Relaxed point defects in Nb18Te31Sb10Bi (P3m1)

Each is one defect in a periodic cell, named by the atoms that it adds and removes. Nearby atoms may have rearranged, and its site needn't be the most stable one. Unless it was free, the lattice is the bulk crystal's, which may come from another functional.

One interstitial H atom (BiHNb18Sb10Te31), relaxed in r2SCAN+rVV10 with the lattice free:
61
Lattice="-0.0036 0.0021 8.5482 -6.9868 12.1008 0.0059 -13.9731 0.0004 0.0059" pbc="T T T"
Sb -6.983 4.027 0.015
Te -13.975 8.064 0.149
H -1.036 0.594 0.715
Te -13.912 2.735 0.938
Nb -16.374 6.678 0.927
Nb -11.571 6.676 0.92
Te -9.328 10.674 0.938
Te -18.655 10.767 0.944
Nb -13.974 10.835 0.927
Te -8.729 1.007 1.443
Te -5.217 0.996 1.429
Te -10.469 4.029 1.444
Te -3.475 4.014 1.429
Te -8.728 7.045 1.444
Te -5.24 7.05 1.443
Nb -2.232 1.285 1.854
Sb -13.972 5.399 1.927
Sb -16.3 9.407 1.927
Sb -11.665 9.394 1.927
Nb -11.588 1.376 1.976
Nb -6.989 9.341 1.976
Te -6.985 4.029 2.926
Te -20.915 12.071 2.913
Nb -9.382 2.646 3.757
Nb -4.618 2.662 3.778
Te -11.693 6.747 3.802
Te -16.26 6.752 3.806
Nb -6.986 6.795 3.757
Te -13.981 10.699 3.806
Te -10.477 0.004 4.302
Te -12.216 3.021 4.298
Te -1.74 3.011 4.269
Te -8.728 9.063 4.298
Te -5.246 9.065 4.302
Te -10.468 12.096 4.275
Sb -6.984 1.368 4.77
Nb -13.975 5.262 4.811
Sb -9.3 5.365 4.768
Sb -4.68 5.358 4.77
Nb -16.405 9.467 4.821
Nb -11.549 9.465 4.811
Bi -13.976 8.065 5.733
Te -6.99 12.099 5.891
Te -9.257 2.72 6.646
Te -4.723 2.723 6.633
Nb -13.975 2.769 6.615
Te -6.988 6.651 6.646
Nb -18.567 10.716 6.624
Nb -9.389 10.712 6.615
Te -15.722 5.042 7.134
Te -12.222 5.044 7.135
Te -17.472 8.063 7.145
Te -10.483 8.056 7.135
Te -15.722 11.093 7.145
Te -12.231 11.089 7.134
Sb -11.651 1.341 7.627
Sb -2.345 1.35 7.553
Sb -6.99 9.414 7.627
Nb -6.985 1.269 7.671
Nb -9.378 5.411 7.667
Nb -4.595 5.409 7.671
